Relaxed point defects in Cu2GeO3 (Cc)

Each is one defect in a periodic cell, named by the atoms that it adds and removes. Nearby atoms may have rearranged, and its site needn't be the most stable one. Unless it was free, the lattice is the bulk crystal's, which may come from another functional.

One interstitial Cl atom (ClCu24Ge12O36, charge -1), loosely relaxed in HSE06:
73
Lattice="-6.5799 -5.3243 -5.1152 -6.5799 5.3243 -5.1152 3.2938 0 -10.2103" pbc="T T T"
Ge -8.095 0.752 -18.075
O -7.855 0.308 -16.363
O -5.229 -0.853 -15.805
O -5.289 2.9 -15.61
Ge -8.796 -0.875 -15.397
Cu -3.395 -4.305 -15.309
Ge -3.563 -0.964 -15.311
Cu -6.466 1.241 -15.212
Cu -5.907 -2.104 -14.559
Cu -3.075 3.24 -14.528
O -8.412 -0.092 -13.845
O -3.342 -0.461 -13.588
O -3.234 -4.651 -13.27
O -5.871 0.912 -13.275
O -0.67 -3.046 -13.067
O -5.979 -3.02 -12.941
O -8.711 2.321 -12.855
O -3.274 2.36 -12.905
Ge -9.649 0.774 -12.754
Ge -4.209 0.899 -12.781
Cu -1.846 -1.445 -12.559
Cu -4.488 4.128 -12.556
Cu -7.207 -0.894 -12.513
O -10.213 -0.994 -12.346
Cu -3.902 -3.318 -12.101
Cu -6.688 2.153 -12.081
Cu -1.167 2.029 -12.004
O 1.345 0.38 -10.961
O -4.137 0.467 -11.035
O -9.756 0.875 -10.873
O -6.602 -1.075 -10.695
O -1.286 -0.909 -10.679
Ge -10.591 -0.718 -10.569
O -3.924 4.464 -10.649
O -3.898 -2.34 -10.515
O -1.39 2.914 -10.37
O -6.899 3.013 -10.385
Ge -4.912 -0.974 -10.269
Ge 0.394 -0.955 -10.218
Cu -2.623 1.215 -9.998
Cu -5.412 -4.283 -9.949
Cu -8.16 1.506 -9.914
Cu -4.746 3.164 -9.544
Cu -1.936 -2.199 -9.431
Cu -7.252 -2.211 -9.343
O -10.476 -0.539 -8.712
O -4.895 -0.54 -8.51
O 0.492 -0.517 -8.465
O -4.624 -4.023 -8.283
O -7.663 0.586 -8.172
O -2.056 0.922 -8.108
O -5.222 2.218 -7.959
O -7.788 -2.96 -7.702
Ge -5.972 0.679 -7.734
Ge -0.373 0.882 -7.698
Cu -2.898 2.606 -7.727
Cu -3.388 -1.438 -7.48
Cu -9.043 -1.315 -7.546
Cu -6.337 3.786 -7.429
Cu -8.385 1.98 -7.052
Cu -5.473 -3.061 -6.955
O -5.886 0.293 -5.978
O -0.295 0.449 -5.943
O -2.908 -0.782 -5.589
O -5.778 4.491 -5.577
O -5.927 -2.424 -5.254
Cl -3.002 2.563 -5.169
Ge -1.233 -0.839 -5.099
Cu -4.382 0.705 -4.778
Cu -3.666 -2.11 -4.461
O -1.1 -0.413 -3.351
O -3.737 0.695 -2.91
Ge -2.053 0.845 -2.472

One interstitial Cl atom (ClCu24Ge12O36, atomic moments summing to 1 μB), loosely relaxed in HSE06:
73
Lattice="-6.5799 -5.3243 -5.1152 -6.5799 5.3243 -5.1152 3.2938 0 -10.2103" pbc="T T T"
Ge -8.046 0.786 -18.055
O -7.924 0.38 -16.337
O -5.308 -0.784 -15.811
O -5.225 2.909 -15.604
Ge -8.832 -0.851 -15.397
Ge -3.658 -0.948 -15.292
Cu -6.465 1.264 -15.202
Cu -5.981 -2.061 -14.573
Cu -3.126 3.259 -14.525
O -8.445 -0.092 -13.837
O -3.372 -0.461 -13.584
O -3.171 -4.581 -13.38
O -5.878 0.918 -13.273
O -0.644 -3.007 -13.065
O -0.424 0.68 -13.087
O -5.96 -3.024 -12.984
O -3.27 2.36 -12.898
Ge -4.221 0.912 -12.759
Ge -9.661 0.776 -12.736
Cu -1.828 -1.366 -12.588
Cu -7.228 -0.866 -12.511
Cu -4.545 4.109 -12.505
O -10.236 -1.003 -12.323
Cu -3.926 -3.291 -12.176
Cu -6.689 2.154 -12.081
Cu -1.162 2.032 -12.002
O -4.129 0.443 -11.025
O 1.421 0.387 -10.968
O -9.746 0.869 -10.854
O -6.592 -1.092 -10.719
O -1.23 -0.937 -10.698
O -3.963 4.477 -10.636
O -3.901 -2.389 -10.53
Ge -10.562 -0.737 -10.543
O -1.417 2.947 -10.39
O -6.881 3.01 -10.393
Ge -4.904 -1.01 -10.283
Ge 0.445 -0.946 -10.232
Cu -5.365 -4.233 -9.971
Cu -2.652 1.269 -9.99
Cu -8.121 1.499 -9.887
Cu -4.754 3.139 -9.53
Cu -7.274 -2.222 -9.388
Cu -1.902 -2.203 -9.442
O -10.468 -0.534 -8.689
O -4.903 -0.593 -8.513
O 0.516 -0.509 -8.478
O -4.663 -4.04 -8.227
O -7.662 0.557 -8.158
O -2.049 0.927 -8.116
O -5.22 2.179 -7.935
O -2.161 -2.994 -7.75
O -7.762 -2.962 -7.731
Ge -5.968 0.635 -7.727
Ge -0.364 0.887 -7.714
Cu -2.898 2.599 -7.698
Cu -9.02 -1.323 -7.553
Cu -3.373 -1.413 -7.505
Cu -6.311 3.758 -7.412
Cu -5.509 -3.028 -6.959
Cu -8.344 1.97 -7.034
O -5.863 0.18 -5.982
O -0.269 0.468 -5.956
O -2.867 -0.802 -5.606
O -5.781 4.558 -5.548
O -6.139 -2.485 -5.284
Cu -6.518 -4.349 -5.099
Ge -1.187 -0.825 -5.109
Cl -3.097 2.534 -5.142
Cu -4.378 0.555 -4.726
Cu -3.592 -2.093 -4.439
O -1.065 -0.412 -3.358
Ge -2.027 0.842 -2.483
